Relaxed surfaces of MgNiTi4N6 (P21/m)

Miller indices refer to the conventional cell with roughly a = 5.2 Å, b = 3.0 Å, c = 15.4 Å, beta = 96.5°. A slab's termination, or an adsorbate's site, needn't be the most stable one. Unless it was free, the lattice is the bulk crystal's, which may come from another functional.

A (10-2) slab (6 Mg, 36 N, 6 Ni and 24 Ti atoms, net moment 4.4 μB), relaxed in r2SCAN:
72
Lattice="3.0129 0 0 0 17.743 0 0 0 27.9147" pbc="T T F"
N 0.753 5.34 7.411
Ti 2.26 4.263 7.745
N 0.753 2.477 7.831
Ti 2.26 1.172 8.149
N 0.753 17.435 8.248
Mg 2.26 15.833 8.287
N 0.753 14.25 8.409
Ni 0.753 6.761 8.593
N 0.753 11.423 8.726
Ti 2.26 12.949 8.709
Ti 2.26 9.932 8.949
N 0.753 8.598 8.961
N 2.26 4.087 9.658
Ti 0.753 2.948 10.048
N 2.26 1.304 10.089
Ti 0.753 17.507 10.267
Ni 2.26 5.713 10.48
N 2.26 16.171 10.507
Mg 0.753 14.601 10.612
N 2.26 13.029 10.66
N 2.26 10.086 10.928
Ti 0.753 11.583 10.872
Ti 0.753 8.475 10.966
N 2.26 7.306 11.347
N 0.753 2.87 11.984
Ti 2.26 1.63 12.331
Ni 0.753 4.669 12.335
N 0.753 0.054 12.405
Ti 2.26 16.317 12.621
N 0.753 14.899 12.775
N 0.753 11.704 12.908
Mg 2.26 13.309 12.857
Ti 2.26 10.264 13.059
N 0.753 8.783 13.225
Ti 2.26 7.135 13.27
N 0.753 5.938 13.644
N 2.26 1.612 14.271
Ti 0.753 0.415 14.644
N 2.26 16.51 14.69
Ti 0.753 15.029 14.856
N 2.26 13.589 15.007
N 2.26 10.395 15.14
Mg 0.753 11.984 15.058
Ti 0.753 8.976 15.293
N 2.26 7.496 15.509
Ni 2.26 2.881 15.58
Ti 0.753 5.92 15.584
N 2.26 4.68 15.931
N 0.753 0.244 16.568
Ti 2.26 16.818 16.949
Ti 2.26 13.71 17.042
N 0.753 15.208 16.987
Mg 2.26 10.692 17.303
N 0.753 12.264 17.254
Ni 0.753 1.837 17.434
N 0.753 9.122 17.408
Ti 2.26 7.786 17.648
N 0.753 6.246 17.826
Ti 2.26 4.602 17.866
N 0.753 3.464 18.257
Ti 0.753 15.361 18.965
N 2.26 16.695 18.953
Ti 0.753 12.344 19.206
N 2.26 13.87 19.188
Ni 2.26 0.789 19.322
N 2.26 11.043 19.505
Mg 0.753 9.461 19.628
N 2.26 7.858 19.667
Ti 0.753 6.378 19.765
N 2.26 5.073 20.084
Ti 0.753 3.287 20.17
N 2.26 2.21 20.504

A (10-2) slab (6 Mg, 36 N, 6 Ni and 24 Ti atoms, net moment 4.9 μB), relaxed in r2SCAN:
72
Lattice="3.0129 0 0 0 17.743 0 0 0 27.9492" pbc="T T F"
N 2.26 6.576 7.384
Ti 0.753 5.52 7.771
N 2.26 3.754 7.89
Ti 0.753 2.426 8.191
N 2.26 0.972 8.274
Mg 0.753 17.123 8.316
Ni 2.26 8.105 8.45
N 2.26 15.541 8.427
N 2.26 12.724 8.728
Ti 0.753 14.245 8.72
N 2.26 9.923 8.932
Ti 0.753 11.244 8.947
N 0.753 5.401 9.72
N 0.753 2.577 10.12
Ti 2.26 4.223 10.053
Ni 0.753 7.18 10.131
Ti 2.26 1.045 10.329
N 0.753 17.439 10.533
Mg 2.26 15.881 10.629
N 0.753 14.31 10.674
Ti 2.26 9.723 10.941
N 0.753 11.367 10.922
Ti 2.26 12.872 10.892
N 0.753 8.548 11.325
N 2.26 4.091 11.99
N 2.26 1.303 12.433
Ti 0.753 2.92 12.402
Ti 0.753 17.558 12.645
N 2.26 16.169 12.797
N 2.26 12.996 12.911
Mg 0.753 14.579 12.88
Ni 2.26 5.523 13.127
Ti 0.753 11.539 13.053
N 2.26 10.065 13.202
Ti 0.753 8.51 13.28
N 2.26 7.274 13.625
N 0.753 2.824 14.324
N 0.753 0.034 14.747
Ti 2.26 1.588 14.669
Ni 0.753 4.575 14.822
Ti 2.26 16.302 14.897
N 0.753 14.845 15.038
Mg 2.26 13.262 15.069
N 0.753 11.673 15.152
Ti 2.26 10.283 15.304
Ti 2.26 7.178 15.547
N 0.753 8.796 15.516
N 0.753 6.007 15.959
N 2.26 1.551 16.624
Ti 0.753 0.376 17.008
N 2.26 16.474 17.027
Ti 0.753 14.97 17.057
Mg 0.753 11.96 17.32
N 2.26 13.532 17.275
N 2.26 10.402 17.416
Ti 0.753 9.054 17.621
Ni 2.26 2.918 17.818
N 2.26 7.522 17.829
Ti 0.753 5.875 17.897
N 2.26 4.698 18.23
N 0.753 0.175 19.017
Ti 2.26 16.597 19.002
Ti 2.26 13.597 19.229
N 0.753 15.117 19.221
Ni 0.753 1.993 19.499
N 0.753 12.3 19.522
Mg 2.26 10.719 19.634
N 0.753 9.126 19.675
Ti 2.26 7.673 19.758
N 0.753 6.344 20.059
Ti 2.26 4.579 20.179
N 0.753 3.523 20.565

A (10-3) slab (6 Mg, 36 N, 6 Ni and 24 Ti atoms, net moment 4.4 μB), relaxed in r2SCAN:
72
Lattice="3.0129 0 0 0 20.7993 0 0 0 26.0749" pbc="T T F"
N 0.753 7.608 7.357
Ti 2.26 8.788 7.571
N 0.753 10.351 7.713
Ti 2.26 11.804 8.024
N 0.753 13.145 8.021
Mg 2.26 14.701 8.241
N 0.753 16.268 8.546
N 0.753 1.109 8.692
Ni 2.26 3.795 8.731
N 0.753 19.07 8.722
Ti 2.26 17.705 8.768
Ti 2.26 20.781 8.916
Ti 0.753 6.872 9.139
N 2.26 5.579 9.194
N 2.26 8.487 9.531
Ti 0.753 9.972 9.832
Ni 0.753 2.478 9.925
N 2.26 11.432 9.942
Mg 0.753 12.996 10.235
N 2.26 14.551 10.476
Ti 0.753 15.91 10.554
N 2.26 17.46 10.679
N 2.26 20.333 10.8
Ti 0.753 19.115 10.976
Ti 2.26 5.102 11.121
N 0.753 3.817 11.221
N 0.753 6.682 11.421
Ti 2.26 8.166 11.626
N 0.753 9.631 11.808
Mg 2.26 11.228 12.126
Ni 2.26 0.604 12.274
N 0.753 12.81 12.399
Ti 2.26 14.228 12.564
N 0.753 15.717 12.69
N 0.753 18.526 12.829
Ti 2.26 17.281 12.966
Ti 0.753 3.38 13.109
N 2.26 2.135 13.246
N 2.26 4.943 13.385
Ti 0.753 6.432 13.511
N 2.26 7.851 13.676
Ni 0.753 20.057 13.801
Mg 0.753 9.432 13.949
N 2.26 11.03 14.267
Ti 0.753 12.494 14.449
N 2.26 13.979 14.654
N 2.26 16.844 14.854
Ti 0.753 15.559 14.954
Ti 2.26 1.546 15.099
N 0.753 0.328 15.275
N 0.753 3.201 15.396
Ti 2.26 4.751 15.521
N 0.753 6.109 15.599
Mg 2.26 7.665 15.84
N 0.753 9.229 16.133
Ni 2.26 18.183 16.15
Ti 2.26 10.689 16.243
N 0.753 12.173 16.544
Ti 2.26 13.788 16.936
N 0.753 15.082 16.881
Ti 0.753 20.679 17.159
Ti 0.753 2.955 17.307
Ni 0.753 16.865 17.344
N 2.26 1.591 17.353
N 2.26 19.552 17.383
N 2.26 4.393 17.529
Mg 0.753 5.96 17.834
N 2.26 7.516 18.054
Ti 0.753 8.857 18.051
N 2.26 10.309 18.362
Ti 0.753 11.873 18.504
N 2.26 13.052 18.718

A (001) slab (6 Mg, 36 N, 6 Ni and 24 Ti atoms, net moment 4.9 μB), relaxed in r2SCAN with the first 24 atoms held:
72
Lattice="5.2315 0 0 0 9.0386 0 0 0 28.4036" pbc="T T F"
N 0.431 0.753 11.958
N 3.056 2.26 11.964
N 0.431 3.766 11.958
N 3.056 5.273 11.964
N 0.431 6.779 11.958
N 3.056 8.285 11.964
Mg 3.919 0.753 13.307
Mg 1.313 2.26 13.298
Mg 3.919 3.766 13.307
Mg 1.313 5.273 13.298
Mg 3.919 6.779 13.307
Mg 1.313 8.285 13.298
N 2.175 0.753 14.641
N 4.8 2.26 14.647
N 2.175 3.766 14.641
N 4.8 5.273 14.647
N 2.175 6.779 14.641
N 4.8 8.285 14.647
Ti 0.45 0.753 15.757
Ti 3.055 2.26 15.787
Ti 0.45 3.766 15.757
Ti 3.055 5.273 15.787
Ti 0.45 6.779 15.757
Ti 3.055 8.285 15.787
N 2.178 0.755 7.416
N 4.795 2.262 7.418
N 2.178 3.768 7.416
N 4.795 5.275 7.418
N 2.178 6.781 7.416
N 4.795 8.288 7.418
Ti 0.437 0.756 8.159
Ti 3.052 2.262 8.157
Ti 0.437 3.768 8.158
Ti 3.053 5.275 8.156
Ti 0.437 6.781 8.158
Ti 3.052 8.288 8.157
N 3.922 0.754 9.695
N 1.31 2.26 9.695
N 3.921 3.767 9.695
N 1.31 5.273 9.695
N 3.921 6.779 9.695
N 1.31 8.286 9.695
Ti 2.191 0.751 10.803
Ti 4.802 2.256 10.816
Ti 2.191 3.763 10.801
Ti 4.802 5.27 10.814
Ti 2.191 6.777 10.801
Ti 4.802 8.283 10.816
N 3.92 0.745 17.021
N 1.32 2.255 16.998
N 3.923 3.755 17.006
N 1.317 5.277 16.988
N 3.926 6.78 17.021
N 1.319 8.292 17.001
Ti 2.172 3.781 18.226
Ti 4.821 5.251 18.235
Ti 2.164 6.784 18.235
Ti 2.202 0.758 18.341
Ti 4.689 2.23 18.386
Ti 4.746 8.337 18.371
N 0.392 3.76 19.301
N 0.451 0.751 19.375
N 3.055 2.3 19.383
N 2.997 5.27 19.391
N 0.434 6.77 19.42
N 3.1 8.258 19.369
Ni 1.286 2.278 20.131
Ni 1.363 8.285 20.134
Ni 3.985 6.632 20.299
Ni 1.621 5.89 20.641
Ni 3.039 3.886 20.693
Ni 0.115 4.213 21.038
